Relaxed structures: P3221 SiO2(01-11) on C2/c LaNbO4(110)

2 cells of SiO2(01-11) on 2 of LaNbO4(110), with [11-2-3] along [1-12]; the film is strained by +4.0% and −4.7% in the plane and +0.1% along its normal. The learned potential PET-MAD placed the film on the substrate, for up to three pairs of terminations. DFT then relaxed up to 6 Å on each side of the interface, with the rest of the substrate held and the rest of the film rigid, and the same atoms of each slab alone.

The interface (16 La, 16 Nb, 136 O and 36 Si atoms), relaxed in r2SCAN+rVV10:
204
Lattice="2.8004 6.3679 0 -7.5848 6.3679 0 0 0 53.76" pbc="T T F"
O -3.482 6.423 7.449
O 1.711 6.423 7.449
La -5.044 4.524 7.773
La 0.149 4.524 7.773
O 0.99 2.34 8.085
O -1.402 8.708 8.085
O -1.544 2.993 8.375
O -3.937 9.361 8.375
Nb -0.122 0.952 8.712
Nb -2.514 7.32 8.712
O -6.369 5.997 9.028
O -1.177 5.997 9.028
O -3.864 4.521 9.682
O 1.329 4.521 9.682
Nb -2.648 3.083 9.896
Nb -5.04 9.451 9.896
O -1.185 1.132 10.3
O -3.577 7.5 10.3
O -6.108 8.195 10.848
O -0.916 8.195 10.848
O -1.468 3.812 11.125
O -3.86 10.18 11.125
La -5.277 5.913 11.247
La -0.085 5.913 11.247
La -0.277 2.206 12.525
La -2.67 8.574 12.525
O -4.051 4.269 12.601
O 1.142 4.269 12.601
O -6.932 6.265 13.032
O -1.739 6.265 13.032
O -4.335 6.932 13.354
O 0.857 6.932 13.354
Nb -2.874 4.959 13.855
Nb -5.266 11.327 13.855
O -1.697 3.548 14.093
O -4.089 9.916 14.093
O 0.938 2.141 14.65
O -1.454 8.509 14.65
Nb -5.47 7.098 14.889
Nb -0.278 7.098 14.889
O -4.008 5.125 15.39
O 1.184 5.125 15.39
O -6.605 5.792 15.712
O -1.412 5.792 15.712
O -4.293 7.788 16.142
O 0.899 7.788 16.142
La -0.482 3.483 16.219
La -2.874 9.851 16.219
La -3.078 6.162 17.514
La 2.115 6.163 17.514
O 0.734 1.858 17.591
O -1.658 8.226 17.591
O -2.147 3.853 18.021
O -4.54 10.221 18.021
O -4.744 4.52 18.343
O 0.449 4.52 18.343
Nb -5.674 8.916 18.845
Nb -0.482 8.916 18.845
O -4.497 7.505 19.083
O 0.695 7.505 19.083
O -7.055 6.097 19.64
O -1.863 6.097 19.64
Nb -0.686 4.686 19.878
Nb -3.078 11.054 19.878
O 0.776 2.714 20.379
O -1.616 9.082 20.379
O -1.82 3.381 20.702
O -4.212 9.749 20.702
O -4.702 5.376 21.132
O 0.491 5.376 21.132
La -0.89 1.072 21.176
La -3.262 7.465 21.22
La -3.505 3.782 22.51
La -5.835 10.066 22.521
O -2.058 5.78 22.562
O -4.506 12.098 22.644
O -0.013 7.758 22.696
O -5.105 7.771 22.808
O -2.649 8.923 23.327
O -0.046 2.117 23.362
Nb -0.787 6.441 23.741
Nb -6.102 6.536 23.787
O 0.304 4.968 24.147
O -4.726 5.384 24.192
O -2.146 3.604 24.606
O -4.849 9.778 24.807
Nb -0.936 2.236 25.022
O -2.149 6.957 25.001
Nb -3.262 8.745 25.091
O 0.64 7.314 25.331
O -7.118 6.89 25.37
O -2.116 9.725 26.001
La -3.131 5.131 26.117
La 1.704 5.099 26.164
O -4.333 7.255 26.591
O -0.399 3.116 26.774
O -0.895 5.877 27.273
O -4.61 10.128 27.516
Si -4.908 6.923 28.068
O -2.658 3.502 28.153
O -6.503 6.623 28.231
Si -1.028 3.268 28.279
O -4.163 5.499 28.498
O 1.411 5.971 28.582
Si -0.244 5.892 28.712
Si -3.988 9.545 28.833
O -2.361 9.439 28.86
O -0.785 1.954 29.123
Si -3.9 4.002 29.115
Si -0.178 0.491 29.218
O -4.512 8.03 29.163
O -0.427 4.378 29.286
O -0.73 6.929 29.861
O -4.395 10.431 30.137
O -3.504 4.022 30.668
O 0.12 0.326 30.778
Si -0.93 6.798 31.468
Si -4.681 10 31.662
O -2.475 6.466 31.814
O 1.331 3.319 31.856
O -1.303 3.371 31.924
O -5.106 6.497 31.907
Si -2.903 3.36 32.018
O -3.754 8.75 32.048
O 0.035 5.64 32.053
Si -6.693 6.376 32.145
O -0.566 8.194 32.169
Si 0.034 4.07 32.463
Si -3.764 7.195 32.459
O -4.249 11.236 32.605
O 0.373 0.965 33.338
O -3.419 4.149 33.338
O 0.045 3.945 34.069
O -3.748 7.129 34.069
Si 0.083 0.686 34.91
Si -3.71 3.869 34.91
O 1.307 6.754 35.172
O -1.373 6.863 35.173
O -2.485 9.938 35.172
O -5.165 10.047 35.173
O -2.768 2.67 35.413
Si 0.828 3.525 35.407
O -6.56 5.854 35.413
Si -2.965 6.709 35.407
O 0.519 1.981 35.752
O -3.273 5.165 35.752
Si -0.012 7.473 35.786
Si -3.804 10.657 35.786
O 0.265 4.376 36.662
O -3.527 7.56 36.662
O -0.063 7.356 37.393
O -3.855 10.54 37.393
Si -0.025 4.096 38.234
Si -3.818 7.28 38.234
O -0.489 0.722 38.497
O -1.601 3.797 38.496
O -4.281 3.906 38.497
O -5.393 6.981 38.496
O 0.917 2.897 38.737
O -2.876 6.081 38.737
Si 0.72 6.936 38.731
Si -3.072 10.119 38.731
Si -2.92 4.516 39.11
O 0.411 5.392 39.076
Si -6.712 7.7 39.11
O -3.381 8.575 39.076
O 0.157 7.786 39.986
O -3.635 10.97 39.986
O -2.971 4.398 40.717
O -6.764 7.582 40.717
Si -0.17 7.467 41.526
Si -3.962 10.651 41.526
O -0.547 3.982 41.618
O -4.34 7.166 41.618
O -1.736 7.257 41.694
O -5.528 10.441 41.694
Si -2.105 4.001 41.998
O 0.731 6.261 42.038
Si -5.897 7.184 41.998
O -3.062 9.445 42.038
Si 0.716 4.67 42.38
Si -3.076 7.854 42.38
O -2.484 2.402 42.534
O -6.277 5.586 42.534
O -2.468 4.959 43.205
O -6.26 8.143 43.205
O 0.574 4.46 43.937
O -3.219 7.644 43.937
Si 0.494 8.271 44.408
Si -3.299 11.455 44.408
O -0.847 1.313 44.465
O -4.639 4.497 44.465
O -0.73 7.292 44.517
O -4.523 10.476 44.517
Si -3.05 4.717 44.725
Si -6.842 7.901 44.725
O -2.403 3.301 45.149
O -6.196 6.485 45.149
Si 1.545 4.266 45.287
Si -2.247 7.45 45.287
O 1.164 2.711 45.692
O -2.629 5.894 45.692
O 1.48 5.389 46.331
O -2.312 8.573 46.331

The strained slab of P3221 SiO2(01-11) alone (72 O and 36 Si atoms), relaxed in r2SCAN+rVV10:
108
Lattice="2.8004 6.3679 0 -7.5848 6.3679 0 0 0 32" pbc="T T F"
O -0.407 4.918 6.673
O -4.2 8.103 6.673
O 0.114 2.121 7.25
O -3.678 5.306 7.25
Si -0.623 3.52 7.551
Si -4.415 6.704 7.551
O -2.196 3.175 7.673
O 1.746 6.188 7.694
O -5.989 6.359 7.674
O -2.046 9.373 7.694
Si 0.269 5.655 8.005
Si -3.523 8.839 8.005
Si 0.218 0.733 8.09
Si -3.574 3.917 8.09
O 0.159 4.223 8.825
O -3.633 7.408 8.825
O -0.602 6.731 8.854
O -4.395 9.915 8.854
O 0.243 0.962 9.691
O -3.549 4.146 9.691
Si -0.818 6.797 10.487
Si -4.611 9.98 10.488
O 1.452 3.332 10.95
O -1.26 3.508 10.904
O -2.34 6.516 10.95
O -5.053 6.692 10.904
Si -2.861 3.447 10.995
Si -6.653 6.631 10.995
O -0.439 8.255 11.014
O -4.231 11.438 11.014
O 0.186 5.71 11.143
O -3.606 8.894 11.144
Si 0.124 4.115 11.466
Si -3.669 7.299 11.466
O 0.382 0.967 12.335
O -3.41 4.151 12.335
O 0.054 3.947 13.067
O -3.739 7.131 13.067
Si 0.092 0.687 13.907
Si -3.701 3.871 13.907
O 1.316 6.756 14.17
O -1.364 6.865 14.171
O -2.476 9.94 14.17
O -5.156 10.049 14.171
O -2.759 2.672 14.41
Si 0.837 3.527 14.405
O -6.551 5.856 14.41
Si -2.956 6.711 14.405
O 0.528 1.983 14.749
O -3.264 5.167 14.749
Si -0.003 7.475 14.784
Si -3.795 10.659 14.784
O 0.274 4.378 15.659
O -3.518 7.561 15.659
O -0.054 7.357 16.391
O -3.846 10.541 16.391
Si -0.016 4.098 17.231
Si -3.809 7.282 17.231
O -0.48 0.724 17.495
O -1.592 3.799 17.494
O -4.272 3.908 17.495
O -5.384 6.982 17.494
O 0.926 2.898 17.734
O -2.867 6.082 17.734
Si 0.729 6.937 17.729
Si -3.063 10.121 17.729
Si -2.911 4.518 18.107
O 0.42 5.393 18.073
Si -6.704 7.702 18.107
O -3.372 8.577 18.073
O 0.166 7.788 18.983
O -3.626 10.972 18.983
O -2.962 4.4 19.715
O -6.755 7.584 19.715
Si -0.161 7.469 20.524
Si -3.953 10.653 20.524
O -0.538 3.984 20.616
O -4.331 7.168 20.616
O -1.727 7.259 20.692
O -5.519 10.443 20.692
Si -2.096 4.002 20.996
O 0.74 6.263 21.036
Si -5.888 7.186 20.996
O -3.053 9.447 21.036
Si 0.725 4.672 21.377
Si -3.067 7.856 21.377
O -2.475 2.404 21.532
O -6.268 5.588 21.532
O -2.459 4.96 22.202
O -6.251 8.144 22.202
O 0.583 4.462 22.934
O -3.21 7.646 22.934
Si 0.503 8.272 23.405
Si -3.29 11.456 23.405
O -0.838 1.315 23.463
O -4.63 4.498 23.463
O -0.721 7.293 23.515
O -4.514 10.477 23.515
Si -3.041 4.719 23.723
Si -6.833 7.903 23.723
O -2.394 3.303 24.146
O -6.187 6.487 24.146
Si 1.554 4.268 24.285
Si -2.238 7.452 24.285
O 1.173 2.712 24.689
O -2.62 5.896 24.689
O 1.489 5.391 25.329
O -2.303 8.575 25.329
